Relaxed structures: Fm-3m RbF(100) on Fddd Sc2Se3(001)

8 cells of RbF(100) on 3 of Sc2Se3(001), with [010] along [010]; the film is strained by +3.2% and −3.0% in the plane and +0.3% along its normal. The learned potential PET-MAD placed the film on the substrate, for up to three pairs of terminations. DFT then relaxed up to 6 Å on each side of the interface, with the rest of the substrate held and the rest of the film rigid, and the same atoms of each slab alone.

The interface (56 F, 56 Rb, 48 Sc and 72 Se atoms), relaxed in r2SCAN+rVV10:
232
Lattice="8.8421 6.2713 0 -11.0931 6.2713 0 0 0 56" pbc="T T F"
Se -6.796 4.615 7.397
Se -0.151 4.615 7.397
Se 6.494 4.615 7.397
Se -8.749 7.925 7.399
Se -2.104 7.925 7.399
Se 4.541 7.925 7.399
Sc -2.227 3.141 7.771
Sc 4.418 3.141 7.771
Sc -0.03 9.412 7.771
Sc -5.549 3.138 9.255
Sc 1.096 3.138 9.255
Sc -7.771 6.277 9.265
Sc -1.126 6.277 9.265
Sc 5.519 6.277 9.265
Sc -3.352 9.409 9.255
Se -1.093 1.521 9.405
Se -3.359 4.755 9.408
Se 3.286 4.755 9.408
Se -5.541 7.792 9.405
Se 1.104 7.792 9.405
Se -1.162 11.027 9.408
Se 2.226 1.606 11.215
Se -6.671 4.666 11.215
Se -0.026 4.666 11.215
Se -2.222 7.877 11.215
Se 4.423 7.877 11.215
Se -4.474 10.938 11.215
Sc -2.225 3.136 11.308
Sc 4.42 3.136 11.308
Sc -0.028 9.408 11.308
Se -1.115 1.603 13.187
Sc -5.547 3.136 13.164
Sc 1.099 3.136 13.164
Se -3.333 4.668 13.187
Se 3.312 4.668 13.187
Se -5.563 7.875 13.187
Se 1.082 7.875 13.187
Sc -3.349 9.407 13.164
Se -1.136 10.939 13.187
Sc 0 0 15.046
Sc -4.448 6.271 15.046
Sc 2.197 6.271 15.046
Se 2.2 1.583 15.074
Sc -2.224 3.136 15.101
Sc 4.421 3.136 15.101
Se -6.647 4.688 15.074
Se -0.002 4.688 15.074
Se -2.248 7.855 15.074
Se 4.396 7.855 15.074
Sc -0.027 9.407 15.101
Se -4.45 10.959 15.074
Se -1.079 1.554 16.96
Sc -5.547 3.136 16.984
Sc 1.099 3.136 16.984
Se -3.369 4.718 16.96
Se 3.276 4.718 16.96
Se -5.527 7.825 16.96
Se 1.118 7.825 16.96
Sc -3.349 9.407 16.984
Se -1.172 10.989 16.96
Sc 0 0 18.914
Se 2.178 1.582 18.938
Se -6.626 4.689 18.938
Se 0.019 4.689 18.938
Sc -4.448 6.271 18.914
Sc 2.197 6.271 18.914
Se -2.27 7.853 18.938
Se 4.375 7.853 18.938
Se -4.429 10.961 18.938
Se -1.101 1.552 20.824
Se -3.347 4.719 20.824
Se 3.298 4.719 20.824
Sc -7.771 6.271 20.797
Sc -1.125 6.271 20.797
Sc 5.52 6.271 20.797
Se -5.549 7.824 20.824
Se 1.096 7.824 20.824
Se -1.15 10.99 20.824
Sc -5.547 3.136 20.852
Sc 1.099 3.136 20.852
Sc -3.349 9.407 20.852
Sc 0 0 22.734
Se -6.661 4.739 22.711
Se -0.016 4.739 22.711
Se 6.629 4.739 22.711
Sc -4.448 6.271 22.734
Sc 2.197 6.271 22.734
Se -8.88 7.804 22.711
Se -2.235 7.804 22.711
Se 4.41 7.804 22.711
Se -1.143 1.538 24.645
Sc -7.772 6.268 24.616
Sc -1.128 6.263 24.635
Sc 5.51 6.282 24.626
Se -1.127 11.006 24.64
Se -3.336 4.745 24.674
Se 3.33 4.734 24.664
Se -5.576 7.797 24.684
Se 1.076 7.787 24.653
Se 2.148 1.641 26.465
Sc 8.823 6.279 26.547
Se -2.285 7.898 26.523
Sc 0.003 9.41 26.538
Se -4.443 10.905 26.538
Sc 4.388 3.134 26.58
Sc -2.233 3.163 26.594
Se -6.702 4.716 26.582
Se -0.041 4.736 26.604
Sc -4.501 6.237 26.62
Sc 2.208 6.262 26.608
Se 4.434 7.833 26.59
Sc 5.607 6.19 28.32
Sc -7.951 6.391 28.304
Sc -1.201 6.417 28.322
Se -1.155 1.573 28.383
Se 1.066 7.809 28.398
Se -1.093 10.964 28.356
Se 3.389 4.735 28.46
Se -3.268 4.751 28.471
Se -5.723 7.749 28.462
Rb -3.397 9.419 29.93
F -8.538 6.776 30.102
F 6.067 5.837 30.204
F -1.423 7.006 30.197
Rb 0.897 5.049 31.184
Rb -3.815 2.337 31.265
Rb 0.217 1.436 31.452
Rb 1.304 8.989 31.538
F -1.461 3.672 31.846
Rb 4.457 4.398 31.797
Rb -3.314 5.891 31.765
F -5.585 4.444 31.918
F 2.919 6.837 31.864
F 2.323 2.89 32.033
Rb -6.771 7.016 31.959
F -4.612 8.512 32.02
F 0.148 1.195 34.409
F 1.111 9.166 34.394
Rb -1.495 3.628 34.52
Rb 2.879 6.805 34.543
F 5.152 8.299 34.495
Rb -5.4 4.348 34.607
F 4.558 4.449 34.581
F 0.615 5.329 34.567
F -3.215 5.985 34.553
Rb 6.768 5.981 34.619
F -7.069 6.79 34.643
Rb -1.049 7.579 34.631
Rb -0.43 11.511 34.63
Rb 2.262 2.942 34.652
Rb -4.806 8.409 34.654
F -2.595 9.983 34.691
Rb 0.132 1.303 37.383
F 2.342 2.871 37.383
F -1.537 3.655 37.383
F -5.415 4.438 37.383
Rb 4.553 4.438 37.383
Rb 0.674 5.222 37.383
Rb -3.204 6.006 37.383
F 6.763 6.006 37.383
Rb -7.083 6.79 37.383
F 2.885 6.79 37.383
F -0.994 7.574 37.383
F -4.872 8.358 37.383
Rb 5.095 8.358 37.383
Rb 1.217 9.142 37.383
Rb -2.662 9.926 37.383
F -0.451 11.494 37.383
F 0.132 1.303 40.186
Rb 2.342 2.871 40.186
Rb -1.537 3.655 40.186
Rb -5.415 4.438 40.186
F 4.553 4.438 40.186
F 0.674 5.222 40.186
F -3.204 6.006 40.186
Rb 6.763 6.006 40.186
F -7.083 6.79 40.186
Rb 2.885 6.79 40.186
Rb -0.994 7.574 40.186
Rb -4.872 8.358 40.186
F 5.095 8.358 40.186
F 1.217 9.142 40.186
F -2.662 9.926 40.186
Rb -0.451 11.494 40.186
Rb 0.132 1.303 42.989
F 2.342 2.871 42.989
F -1.537 3.655 42.989
F -5.415 4.438 42.989
Rb 4.553 4.438 42.989
Rb 0.674 5.222 42.989
Rb -3.204 6.006 42.989
F 6.763 6.006 42.989
Rb -7.083 6.79 42.989
F 2.885 6.79 42.989
F -0.994 7.574 42.989
F -4.872 8.358 42.989
Rb 5.095 8.358 42.989
Rb 1.217 9.142 42.989
Rb -2.662 9.926 42.989
F -0.451 11.494 42.989
F 0.136 1.311 45.82
Rb 2.349 2.878 45.787
Rb -1.529 3.662 45.787
Rb -5.408 4.446 45.787
F 4.557 4.447 45.82
F 0.679 5.231 45.82
F -3.2 6.015 45.82
Rb 6.77 6.014 45.787
F -7.078 6.799 45.82
Rb 2.892 6.798 45.787
Rb -0.987 7.582 45.787
Rb -4.865 8.366 45.787
F 5.1 8.366 45.82
F 1.221 9.15 45.82
F -2.657 9.934 45.82
Rb -0.444 11.501 45.787
F 2.342 2.871 48.543
F -1.536 3.655 48.543
F -5.415 4.439 48.543
F 6.763 6.006 48.543
F 2.885 6.79 48.543
F -0.994 7.574 48.543
F -4.872 8.358 48.543
F -0.451 11.494 48.543
Rb 0.131 1.304 48.6
Rb 4.552 4.44 48.6
Rb 0.673 5.224 48.6
Rb -3.205 6.008 48.6
Rb -7.084 6.792 48.6
Rb 5.094 8.36 48.6
Rb 1.216 9.144 48.6
Rb -2.663 9.928 48.6

The strained slab of Fm-3m RbF(100) alone (56 F and 56 Rb atoms), relaxed in r2SCAN+rVV10:
112
Lattice="8.8421 6.2713 0 -11.0931 6.2713 0 0 0 30.24" pbc="T T F"
Rb 0.117 1.296 6.705
Rb 4.538 4.431 6.705
Rb 0.659 5.215 6.705
Rb -3.219 5.999 6.705
Rb -7.098 6.783 6.705
Rb 5.08 8.351 6.705
Rb 1.202 9.135 6.705
Rb -2.677 9.919 6.705
F 2.328 2.863 6.762
F -1.551 3.647 6.762
F -5.43 4.431 6.762
F 6.749 5.999 6.762
F 2.87 6.783 6.762
F -1.008 7.567 6.762
F -4.887 8.351 6.762
F -0.466 11.486 6.762
F 0.117 1.297 9.491
Rb 2.328 2.863 9.521
Rb -1.551 3.647 9.521
Rb -5.429 4.431 9.521
F 4.538 4.432 9.491
F 0.659 5.216 9.491
F -3.219 6 9.491
Rb 6.749 5.999 9.521
F -7.098 6.784 9.491
Rb 2.87 6.783 9.521
Rb -1.008 7.567 9.521
Rb -4.887 8.351 9.521
F 5.08 8.352 9.491
F 1.202 9.136 9.491
F -2.677 9.92 9.491
Rb -0.466 11.486 9.521
Rb 0.118 1.294 12.318
F 2.329 2.862 12.318
F -1.55 3.646 12.318
F -5.429 4.43 12.318
Rb 4.539 4.43 12.318
Rb 0.661 5.214 12.318
Rb -3.218 5.998 12.318
F 6.75 5.998 12.318
Rb -7.096 6.782 12.318
F 2.871 6.782 12.318
F -1.008 7.566 12.318
F -4.886 8.35 12.318
Rb 5.082 8.35 12.318
Rb 1.203 9.133 12.318
Rb -2.675 9.917 12.318
F -0.465 11.485 12.318
F 0.118 1.294 15.121
Rb 2.329 2.862 15.121
Rb -1.55 3.646 15.121
Rb -5.429 4.43 15.121
F 4.539 4.43 15.121
F 0.661 5.214 15.121
F -3.218 5.998 15.121
Rb 6.75 5.998 15.121
F -7.096 6.782 15.121
Rb 2.871 6.782 15.121
Rb -1.008 7.566 15.121
Rb -4.886 8.35 15.121
F 5.082 8.35 15.121
F 1.203 9.133 15.121
F -2.675 9.917 15.121
Rb -0.465 11.485 15.121
Rb 0.118 1.294 17.924
F 2.329 2.862 17.924
F -1.55 3.646 17.924
F -5.429 4.43 17.924
Rb 4.539 4.43 17.924
Rb 0.661 5.214 17.924
Rb -3.218 5.998 17.924
F 6.75 5.998 17.924
Rb -7.096 6.782 17.924
F 2.871 6.782 17.924
F -1.008 7.566 17.924
F -4.886 8.35 17.924
Rb 5.082 8.35 17.924
Rb 1.203 9.133 17.924
Rb -2.675 9.917 17.924
F -0.465 11.485 17.924
Rb 2.336 2.87 20.722
Rb -1.543 3.654 20.722
Rb -5.421 4.438 20.722
Rb 6.757 6.005 20.722
Rb 2.878 6.789 20.722
Rb -1 7.573 20.722
Rb -4.879 8.357 20.722
Rb -0.458 11.493 20.722
F 0.123 1.303 20.755
F 4.544 4.438 20.755
F 0.665 5.222 20.755
F -3.213 6.006 20.755
F -7.092 6.79 20.755
F 5.086 8.358 20.755
F 1.208 9.142 20.755
F -2.671 9.926 20.755
Rb 0.117 1.296 23.535
F 2.329 2.862 23.479
F -1.55 3.646 23.479
F -5.428 4.43 23.479
Rb 4.538 4.432 23.535
Rb 0.66 5.216 23.535
Rb -3.219 5.999 23.535
F 6.75 5.998 23.479
Rb -7.097 6.784 23.535
F 2.871 6.782 23.479
F -1.007 7.566 23.479
F -4.886 8.35 23.479
Rb 5.081 8.351 23.535
Rb 1.202 9.135 23.535
Rb -2.676 9.919 23.535
F -0.465 11.485 23.479
